Relaxed structures from a DFT study of the gas-phase protolysis CuI + CH3OH → Cu(CH3O) + HI

They can include metastable forms and fragments. Learned potentials proposed many of the starting structures.

The reactants' complex (1 C, 1 Cu, 4 H, 1 I and 1 O atoms, singlet), relaxed in ωB97X-D3(BJ):
8
pbc="F F F"
Cu 0.054 0.594 -1.687
I 0.303 0.41 -4.035
C 0.13 -0.477 1.073
H 1.112 -0.842 0.748
H 0.177 -0.2 2.137
H -0.625 -1.263 0.914
O -0.163 0.688 0.276
H -0.988 1.09 0.574
